Relaxed structures from a DFT study of Ru(acac)3 adsorbed on Ru(0001) precovered with 15.7 Si per nm²

They can include metastable forms and reference structures, such as a clean host or a free molecule. Learned potentials proposed many of the starting structures, and made any amorphous part.

A slab (C15H21O6Ru101Si25, net moment 1.2 μB), relaxed in rev-vdW-DF2 with the first 50 atoms held:
168
Lattice="13.5531 0 0 -6.7765 11.7373 0 0 0 30" pbc="T T F"
Ru 0 1.565 6
Ru 2.711 1.565 6
Ru 5.421 1.565 6
Ru 8.132 1.565 6
Ru 10.842 1.565 6
Ru -1.355 3.912 6
Ru 1.355 3.912 6
Ru 4.066 3.912 6
Ru 6.777 3.912 6
Ru 9.487 3.912 6
Ru -2.711 6.26 6
Ru 0 6.26 6
Ru 2.711 6.26 6
Ru 5.421 6.26 6
Ru 8.132 6.26 6
Ru -4.066 8.607 6
Ru -1.355 8.607 6
Ru 1.355 8.607 6
Ru 4.066 8.607 6
Ru 6.776 8.607 6
Ru -5.421 10.955 6
Ru -2.711 10.955 6
Ru 0 10.955 6
Ru 2.711 10.955 6
Ru 5.421 10.955 6
Ru 1.355 0.782 8.138
Ru 4.066 0.782 8.138
Ru 6.777 0.782 8.138
Ru 9.487 0.782 8.138
Ru 12.198 0.782 8.138
Ru 0 3.13 8.138
Ru 2.711 3.13 8.138
Ru 5.421 3.13 8.138
Ru 8.132 3.13 8.138
Ru 10.843 3.13 8.138
Ru -1.355 5.477 8.138
Ru 1.355 5.477 8.138
Ru 4.066 5.477 8.138
Ru 6.777 5.477 8.138
Ru 9.487 5.477 8.138
Ru -2.711 7.825 8.138
Ru 0 7.825 8.138
Ru 2.711 7.825 8.138
Ru 5.421 7.825 8.138
Ru 8.132 7.825 8.138
Ru -4.066 10.172 8.138
Ru -1.355 10.172 8.138
Ru 1.355 10.172 8.138
Ru 4.066 10.172 8.138
Ru 6.777 10.172 8.138
Ru 0.012 1.561 10.239
Ru 2.716 1.552 10.248
Ru 5.407 1.563 10.245
Ru 8.137 1.579 10.232
Ru 10.839 1.57 10.225
Ru 1.348 3.921 10.24
Ru 4.073 3.911 10.239
Ru 9.489 3.91 10.242
Ru -2.706 6.258 10.241
Ru 2.714 6.26 10.243
Ru -4.065 8.604 10.207
Ru 6.765 8.601 10.245
Ru -0.004 10.947 10.228
Ru 2.711 10.95 10.204
Ru -5.423 10.961 10.239
Ru -2.709 10.957 10.249
Ru 5.423 10.953 10.225
Ru -1.36 3.914 10.257
Ru 6.784 3.927 10.282
Ru 8.101 6.245 10.26
Ru -0.004 6.276 10.288
Ru 5.443 6.261 10.286
Ru -1.332 8.596 10.269
Ru 1.329 8.597 10.262
Ru 4.087 8.605 10.25
Ru 9.492 0.756 12.326
Ru -2.736 7.844 12.335
Ru 8.156 7.848 12.33
Ru -4.075 10.147 12.328
Ru 4.056 10.2 12.334
Ru 6.785 0.779 12.352
Ru 12.21 0.786 12.367
Ru 0.009 3.116 12.403
Ru 2.707 3.125 12.368
Ru 5.417 3.107 12.424
Ru 10.859 3.098 12.436
Ru 1.367 5.469 12.438
Ru 4.07 5.462 12.397
Ru 9.485 5.473 12.376
Ru 2.724 7.826 12.364
Ru -1.329 10.189 12.406
Ru 1.388 10.2 12.353
Ru 6.769 10.188 12.404
Ru 1.362 0.776 12.451
Ru 4.066 0.756 12.5
Ru 8.16 3.106 12.459
Ru -1.388 5.466 12.46
Ru 5.425 7.872 12.544
Ru 6.786 5.461 12.607
Ru 0.009 7.832 12.6
Si -2.805 6.409 14.35
Si 8.319 6.5 14.33
Si -1.668 8.731 14.334
Si 1.654 8.846 14.329
Si 8.24 1.401 14.367
Si 10.753 1.386 14.359
Si 0.038 1.501 14.447
Si 2.712 1.611 14.43
Si 6.779 3.503 14.399
Si 1.38 3.872 14.412
Si 4.002 3.853 14.363
Si 9.589 3.95 14.371
Si -0.065 5.939 14.389
Si 2.716 6.282 14.355
Si 5.184 6.385 14.394
Si 6.996 8.677 14.36
Si 4.076 8.845 14.413
Si -2.889 10.819 14.387
Si -5.418 10.885 14.387
Si 0.138 11.018 14.351
Si 5.319 11.031 14.377
Si 5.41 1.389 14.454
Si -1.361 3.709 14.458
Si 0.029 7.866 15.793
Si 6.811 5.409 15.857
H -4.317 8.596 16.354
H 3.582 11.072 16.971
H 3.769 4.901 17.3
H -2.923 8.091 17.374
C -3.889 8.613 17.368
H 2.018 10.296 17.37
H 2.176 5.672 17.56
H 2.216 7.996 17.627
H -3.724 9.674 17.621
C 3.015 10.544 17.757
C 3.176 5.523 17.988
C 3.227 8.048 18.032
O 7.468 8.387 18.174
C 3.779 9.326 18.192
C 3.882 6.821 18.255
C 8.687 8.027 18.344
H 2.918 11.243 18.603
O 5.092 6.703 18.672
O 4.944 9.575 18.692
H 3.09 4.965 18.935
H -3.354 6.87 19.303
C 9.148 7.152 19.348
Ru 6.061 8.193 19.6
C 8.375 6.567 20.356
O 7.032 9.662 20.532
O 7.134 6.826 20.597
O 4.653 8.04 21.004
H 8.484 4.564 21.084
H 10.054 5.417 21.105
H 0.709 0.422 21.303
C 8.977 5.531 21.266
C 6.607 10.233 21.604
C 4.566 8.826 22.018
C -6.089 11.377 22.076
H -5.054 11.03 22.211
H 8.784 5.801 22.314
H 2.462 8.597 22.335
C 5.455 9.871 22.321
C 3.393 8.546 22.919
H 0.323 0.07 23.015
H 5.236 10.452 23.216
H 3.471 7.522 23.314
H 3.335 9.251 23.756

A slab (C15H21O6Ru101Si25, net moment 1.1 μB), relaxed in rev-vdW-DF2 with the first 50 atoms held:
168
Lattice="13.5531 0 0 -6.7765 11.7373 0 0 0 30" pbc="T T F"
Ru 0 1.565 6
Ru 2.711 1.565 6
Ru 5.421 1.565 6
Ru 8.132 1.565 6
Ru 10.842 1.565 6
Ru -1.355 3.912 6
Ru 1.355 3.912 6
Ru 4.066 3.912 6
Ru 6.777 3.912 6
Ru 9.487 3.912 6
Ru -2.711 6.26 6
Ru 0 6.26 6
Ru 2.711 6.26 6
Ru 5.421 6.26 6
Ru 8.132 6.26 6
Ru -4.066 8.607 6
Ru -1.355 8.607 6
Ru 1.355 8.607 6
Ru 4.066 8.607 6
Ru 6.776 8.607 6
Ru -5.421 10.955 6
Ru -2.711 10.955 6
Ru 0 10.955 6
Ru 2.711 10.955 6
Ru 5.421 10.955 6
Ru 1.355 0.782 8.138
Ru 4.066 0.782 8.138
Ru 6.777 0.782 8.138
Ru 9.487 0.782 8.138
Ru 12.198 0.782 8.138
Ru 0 3.13 8.138
Ru 2.711 3.13 8.138
Ru 5.421 3.13 8.138
Ru 8.132 3.13 8.138
Ru 10.843 3.13 8.138
Ru -1.355 5.477 8.138
Ru 1.355 5.477 8.138
Ru 4.066 5.477 8.138
Ru 6.777 5.477 8.138
Ru 9.487 5.477 8.138
Ru -2.711 7.825 8.138
Ru 0 7.825 8.138
Ru 2.711 7.825 8.138
Ru 5.421 7.825 8.138
Ru 8.132 7.825 8.138
Ru -4.066 10.172 8.138
Ru -1.355 10.172 8.138
Ru 1.355 10.172 8.138
Ru 4.066 10.172 8.138
Ru 6.777 10.172 8.138
Ru 0.012 1.56 10.238
Ru 2.716 1.551 10.249
Ru 5.407 1.563 10.244
Ru 8.138 1.578 10.231
Ru 10.839 1.569 10.226
Ru 1.349 3.922 10.242
Ru 4.073 3.91 10.239
Ru 9.49 3.909 10.241
Ru -2.705 6.26 10.239
Ru 2.713 6.26 10.242
Ru -4.065 8.604 10.208
Ru 6.767 8.602 10.246
Ru -0.004 10.945 10.228
Ru 2.711 10.949 10.206
Ru -5.423 10.961 10.239
Ru 5.423 10.951 10.227
Ru -1.361 3.915 10.257
Ru 6.783 3.926 10.281
Ru 8.102 6.245 10.259
Ru -0.004 6.274 10.286
Ru 5.443 6.261 10.284
Ru -1.331 8.596 10.27
Ru 1.331 8.597 10.262
Ru 4.086 8.604 10.252
Ru -2.708 10.957 10.25
Ru 6.784 0.78 12.349
Ru 9.491 0.756 12.327
Ru -2.736 7.844 12.335
Ru 8.157 7.846 12.332
Ru -4.074 10.148 12.327
Ru 4.056 10.199 12.336
Ru 12.209 0.786 12.367
Ru 0.005 3.113 12.398
Ru 2.709 3.124 12.367
Ru 5.417 3.108 12.428
Ru 10.858 3.099 12.435
Ru 1.37 5.468 12.437
Ru 4.07 5.46 12.399
Ru 9.485 5.473 12.378
Ru 2.728 7.821 12.367
Ru -1.331 10.189 12.405
Ru 1.388 10.204 12.353
Ru 6.77 10.188 12.409
Ru 1.362 0.776 12.454
Ru 4.066 0.756 12.503
Ru 8.158 3.108 12.457
Ru -1.389 5.464 12.456
Ru 5.428 7.87 12.542
Ru 6.786 5.462 12.579
Ru 0.009 7.831 12.63
Si 8.312 6.488 14.329
Si -1.667 8.729 14.338
Si 1.651 8.844 14.32
Si 0.128 11.023 14.348
Si 8.235 1.409 14.363
Si 10.754 1.393 14.357
Si 0.032 1.498 14.447
Si 2.711 1.612 14.434
Si 6.779 3.506 14.4
Si 1.368 3.865 14.392
Si 3.998 3.853 14.371
Si 9.586 3.947 14.371
Si -0.065 5.944 14.383
Si 2.725 6.268 14.369
Si -2.807 6.407 14.35
Si 5.199 6.376 14.386
Si 7.005 8.675 14.362
Si 4.077 8.829 14.41
Si -2.885 10.816 14.385
Si -5.411 10.886 14.387
Si 5.311 11.028 14.375
Si 5.411 1.391 14.457
Si -1.362 3.714 14.456
Si 0.04 7.872 15.774
Si 6.812 5.397 15.871
H 2.397 10.899 16.387
H -3.737 8.06 16.623
H 1.927 5.217 17.114
H -3.883 9.721 17.222
C 2.68 11.076 17.437
H 9.788 0.378 17.543
C -3.941 8.665 17.525
H 3.523 10.399 17.653
H 0.452 4.539 17.831
H 8.598 8.431 17.871
C 1.441 4.952 18.072
O 1.072 9.54 18.215
O -1.736 8.863 18.334
C 1.528 10.745 18.34
H 2.06 4.187 18.558
O 0.269 6.915 18.647
C -2.9 8.37 18.567
C 1.302 6.187 18.914
H 8.244 0.961 19.171
C 1.028 11.704 19.227
Ru -0.135 8.659 19.544
H 9.281 7.235 19.736
C -3.247 7.601 19.694
C 2.275 6.487 19.881
H 3.087 5.768 19.985
C -0.019 11.521 20.151
O -0.613 10.412 20.392
H 5.204 1.172 20.627
C 2.309 7.602 20.732
H 6.847 1.856 20.785
C -2.42 7.3 20.782
O 1.438 8.549 20.766
C 6.238 0.958 20.938
O -1.2 7.684 20.925
H 3.941 8.72 21.55
H 4.163 6.946 21.652
C 3.432 7.76 21.722
H 9.569 6.163 21.768
C -2.947 6.479 21.929
H 6.211 0.705 22.007
H -2.313 5.59 22.062
H 3.021 7.791 22.742
H -2.885 7.062 22.859

A slab (C15H21O6Ru101Si25, net moment 1.2 μB), relaxed in rev-vdW-DF2 with the first 50 atoms held:
168
Lattice="13.5531 0 0 -6.7765 11.7373 0 0 0 30" pbc="T T F"
Ru 0 1.565 6
Ru 2.711 1.565 6
Ru 5.421 1.565 6
Ru 8.132 1.565 6
Ru 10.842 1.565 6
Ru -1.355 3.912 6
Ru 1.355 3.912 6
Ru 4.066 3.912 6
Ru 6.777 3.912 6
Ru 9.487 3.912 6
Ru -2.711 6.26 6
Ru 0 6.26 6
Ru 2.711 6.26 6
Ru 5.421 6.26 6
Ru 8.132 6.26 6
Ru -4.066 8.607 6
Ru -1.355 8.607 6
Ru 1.355 8.607 6
Ru 4.066 8.607 6
Ru 6.776 8.607 6
Ru -5.421 10.955 6
Ru -2.711 10.955 6
Ru 0 10.955 6
Ru 2.711 10.955 6
Ru 5.421 10.955 6
Ru 1.355 0.782 8.138
Ru 4.066 0.782 8.138
Ru 6.777 0.782 8.138
Ru 9.487 0.782 8.138
Ru 12.198 0.782 8.138
Ru 0 3.13 8.138
Ru 2.711 3.13 8.138
Ru 5.421 3.13 8.138
Ru 8.132 3.13 8.138
Ru 10.843 3.13 8.138
Ru -1.355 5.477 8.138
Ru 1.355 5.477 8.138
Ru 4.066 5.477 8.138
Ru 6.777 5.477 8.138
Ru 9.487 5.477 8.138
Ru -2.711 7.825 8.138
Ru 0 7.825 8.138
Ru 2.711 7.825 8.138
Ru 5.421 7.825 8.138
Ru 8.132 7.825 8.138
Ru -4.066 10.172 8.138
Ru -1.355 10.172 8.138
Ru 1.355 10.172 8.138
Ru 4.066 10.172 8.138
Ru 6.777 10.172 8.138
Ru 0.013 1.561 10.239
Ru 2.716 1.552 10.249
Ru 5.407 1.563 10.245
Ru 8.138 1.579 10.231
Ru 10.839 1.569 10.225
Ru 1.348 3.922 10.242
Ru 4.073 3.91 10.239
Ru 9.489 3.909 10.241
Ru -2.705 6.259 10.239
Ru 2.713 6.26 10.243
Ru -4.066 8.604 10.207
Ru 6.767 8.602 10.245
Ru -0.005 10.946 10.228
Ru 2.71 10.949 10.205
Ru -5.423 10.961 10.239
Ru 5.424 10.952 10.226
Ru -1.36 3.914 10.258
Ru 6.784 3.926 10.283
Ru 8.101 6.244 10.259
Ru -0.004 6.275 10.288
Ru 5.443 6.261 10.285
Ru -1.331 8.597 10.269
Ru 1.33 8.597 10.262
Ru 4.086 8.604 10.251
Ru -2.708 10.957 10.25
Ru 6.785 0.779 12.35
Ru 9.492 0.756 12.326
Ru -2.736 7.843 12.331
Ru 8.156 7.847 12.33
Ru -4.074 10.148 12.328
Ru 4.056 10.2 12.334
Ru 12.21 0.786 12.366
Ru 0.008 3.115 12.403
Ru 2.708 3.126 12.369
Ru 5.417 3.108 12.426
Ru 10.859 3.098 12.434
Ru 1.368 5.468 12.44
Ru 4.069 5.461 12.396
Ru 9.485 5.473 12.376
Ru 2.727 7.823 12.365
Ru -1.33 10.19 12.407
Ru 1.388 10.204 12.351
Ru 6.77 10.188 12.411
Ru 1.363 0.777 12.452
Ru 4.066 0.755 12.503
Ru 8.16 3.106 12.46
Ru -1.389 5.464 12.454
Ru 5.428 7.87 12.54
Ru 6.787 5.462 12.594
Ru 0.009 7.831 12.628
Si -2.804 6.41 14.345
Si 8.324 6.498 14.331
Si -1.675 8.729 14.332
Si 1.651 8.848 14.324
Si 8.241 1.4 14.365
Si 10.754 1.385 14.36
Si 0.036 1.5 14.445
Si 2.712 1.615 14.431
Si 6.778 3.493 14.401
Si 1.377 3.873 14.411
Si 4.001 3.856 14.369
Si 9.588 3.95 14.369
Si -0.074 5.931 14.391
Si 2.719 6.274 14.363
Si 5.188 6.382 14.386
Si 7.005 8.675 14.364
Si 4.074 8.834 14.403
Si -2.889 10.818 14.388
Si -5.413 10.886 14.389
Si 0.134 11.022 14.351
Si 5.314 11.028 14.373
Si 5.411 1.386 14.455
Si -1.365 3.703 14.458
Si 6.815 5.396 15.85
Si 0.022 7.867 15.769
H -3.522 8.905 16.75
H 2.197 11.12 16.834
H 3.821 10.483 17.231
H -3.499 7.236 17.362
H 2.265 5.065 17.484
H 3.863 5.855 17.625
H 3.737 8.178 17.578
C 2.826 10.7 17.638
C -3.645 8.285 17.656
H -4.668 8.434 18.025
C 2.902 5.694 18.128
C 2.771 8.211 18.081
C 2.161 9.479 18.207
C 2.197 6.984 18.435
H 2.903 11.474 18.417
O -1.45 8.174 18.521
C -2.617 8.685 18.677
O 1.018 9.691 18.749
O 1.046 6.839 19.011
H 3.065 5.136 19.064
C -2.97 9.607 19.683
H -3.994 9.978 19.663
Ru 0.047 8.339 19.868
C -2.12 10.144 20.654
O -0.888 9.813 20.843
O -0.943 6.988 20.946
O 1.546 8.504 21.173
H 4.735 0.403 21.412
H -3.682 11.43 21.438
C -2.617 11.219 21.583
H -1.463 4.571 21.915
C -0.486 6.469 22.031
C 1.647 7.784 22.235
H 3.776 7.895 22.423
C -1.368 5.405 22.627
H -2.439 10.915 22.625
C 0.722 6.816 22.659
H -2.378 5.809 22.785
C 2.885 8.054 23.048
H 2.895 9.108 23.362
H -0.976 5.024 23.576
H 0.961 6.286 23.58
H 2.946 7.412 23.934

A slab (C15H21O6Ru101Si25, net moment 1.2 μB), relaxed in rev-vdW-DF2 with the first 50 atoms held:
168
Lattice="13.5531 0 0 -6.7765 11.7373 0 0 0 30" pbc="T T F"
Ru 0 1.565 6
Ru 2.711 1.565 6
Ru 5.421 1.565 6
Ru 8.132 1.565 6
Ru 10.842 1.565 6
Ru -1.355 3.912 6
Ru 1.355 3.912 6
Ru 4.066 3.912 6
Ru 6.777 3.912 6
Ru 9.487 3.912 6
Ru -2.711 6.26 6
Ru 0 6.26 6
Ru 2.711 6.26 6
Ru 5.421 6.26 6
Ru 8.132 6.26 6
Ru -4.066 8.607 6
Ru -1.355 8.607 6
Ru 1.355 8.607 6
Ru 4.066 8.607 6
Ru 6.776 8.607 6
Ru -5.421 10.955 6
Ru -2.711 10.955 6
Ru 0 10.955 6
Ru 2.711 10.955 6
Ru 5.421 10.955 6
Ru 1.355 0.782 8.138
Ru 4.066 0.782 8.138
Ru 6.777 0.782 8.138
Ru 9.487 0.782 8.138
Ru 12.198 0.782 8.138
Ru 0 3.13 8.138
Ru 2.711 3.13 8.138
Ru 5.421 3.13 8.138
Ru 8.132 3.13 8.138
Ru 10.843 3.13 8.138
Ru -1.355 5.477 8.138
Ru 1.355 5.477 8.138
Ru 4.066 5.477 8.138
Ru 6.777 5.477 8.138
Ru 9.487 5.477 8.138
Ru -2.711 7.825 8.138
Ru 0 7.825 8.138
Ru 2.711 7.825 8.138
Ru 5.421 7.825 8.138
Ru 8.132 7.825 8.138
Ru -4.066 10.172 8.138
Ru -1.355 10.172 8.138
Ru 1.355 10.172 8.138
Ru 4.066 10.172 8.138
Ru 6.777 10.172 8.138
Ru 0.013 1.561 10.238
Ru 2.716 1.552 10.249
Ru 5.407 1.562 10.244
Ru 8.138 1.578 10.231
Ru 10.839 1.57 10.225
Ru 1.348 3.923 10.242
Ru 4.072 3.91 10.239
Ru 9.49 3.91 10.24
Ru -2.705 6.26 10.241
Ru 2.713 6.259 10.245
Ru -4.064 8.605 10.207
Ru 6.766 8.602 10.245
Ru -0.004 10.946 10.229
Ru 2.711 10.949 10.204
Ru -5.423 10.961 10.239
Ru -2.708 10.957 10.25
Ru 5.423 10.952 10.225
Ru -1.359 3.915 10.256
Ru 6.783 3.926 10.28
Ru 8.102 6.244 10.259
Ru -0.003 6.275 10.288
Ru 5.442 6.261 10.286
Ru -1.331 8.596 10.271
Ru 1.33 8.597 10.261
Ru 4.085 8.604 10.25
Ru 6.783 0.779 12.349
Ru 9.492 0.755 12.325
Ru -2.734 7.847 12.338
Ru 8.157 7.848 12.33
Ru -4.074 10.148 12.329
Ru 4.056 10.2 12.334
Ru 12.21 0.786 12.365
Ru 0.007 3.116 12.402
Ru 2.707 3.125 12.371
Ru 5.416 3.106 12.423
Ru 10.858 3.101 12.434
Ru 1.368 5.469 12.443
Ru 4.069 5.46 12.402
Ru 9.487 5.471 12.377
Ru 2.725 7.823 12.37
Ru -1.331 10.188 12.408
Ru 1.389 10.202 12.352
Ru 6.769 10.189 12.406
Ru 1.362 0.777 12.451
Ru 4.067 0.755 12.504
Ru 8.158 3.108 12.455
Ru -1.387 5.467 12.461
Ru 5.426 7.87 12.536
Ru 6.785 5.46 12.583
Ru 0.008 7.833 12.611
Si 10.758 1.401 14.35
Si 8.318 6.489 14.317
Si -1.66 8.731 14.349
Si 1.64 8.841 14.325
Si 0.134 11.018 14.348
Si 8.239 1.405 14.355
Si 0.033 1.501 14.446
Si 2.711 1.614 14.433
Si 6.772 3.49 14.397
Si 4.003 3.849 14.369
Si 1.369 3.874 14.413
Si 9.586 3.944 14.373
Si -0.066 5.96 14.391
Si 2.722 6.267 14.375
Si -2.804 6.413 14.352
Si 5.191 6.385 14.385
Si 6.995 8.672 14.354
Si 4.069 8.831 14.405
Si -2.89 10.816 14.393
Si -5.419 10.89 14.384
Si 5.31 11.029 14.374
Si 5.412 1.374 14.463
Si -1.36 3.723 14.455
Si 6.814 5.397 15.845
Si 0.04 7.878 15.821
H -4.165 8.91 16.372
H 2.647 10.518 16.572
H 9.784 0.471 17.056
H 8.996 7.37 17.212
C -4.203 8.399 17.347
C 2.595 11.249 17.394
H 7.943 1.759 17.692
H 4.732 2.53 17.665
C 1.188 11.373 17.898
C -2.862 8.461 18.014
H -4.929 8.956 17.961
C 7.376 0.904 18.062
O -2.348 9.633 18.084
O 0.603 10.256 18.149
H 6.252 3.292 18.202
H -2.743 6.341 18.233
H 3.224 10.852 18.208
C 5.499 2.536 18.459
C -2.255 7.281 18.491
C 6.095 1.161 18.57
H 0.489 5.773 18.91
O 5.328 0.289 19.135
H -1.103 5.031 19.225
C -1.064 7.2 19.227
H 4.997 2.808 19.398
Ru -0.937 10.119 19.429
C -0.439 5.859 19.499
O -0.41 8.202 19.707
H -0.159 5.783 20.559
O -2.418 9.947 20.752
O 0.402 10.669 20.8
C -2.309 10.242 21.999
C 0.125 10.86 22.042
H 8.496 0.492 22.445
H -4.361 10.724 22.357
C -1.135 10.678 22.635
H -3.936 9.042 22.701
C -3.581 10.079 22.787
H 2.086 10.544 22.84
C 1.296 11.309 22.874
H -1.206 10.886 23.701
H -3.447 10.329 23.846
H 1.016 11.491 23.918
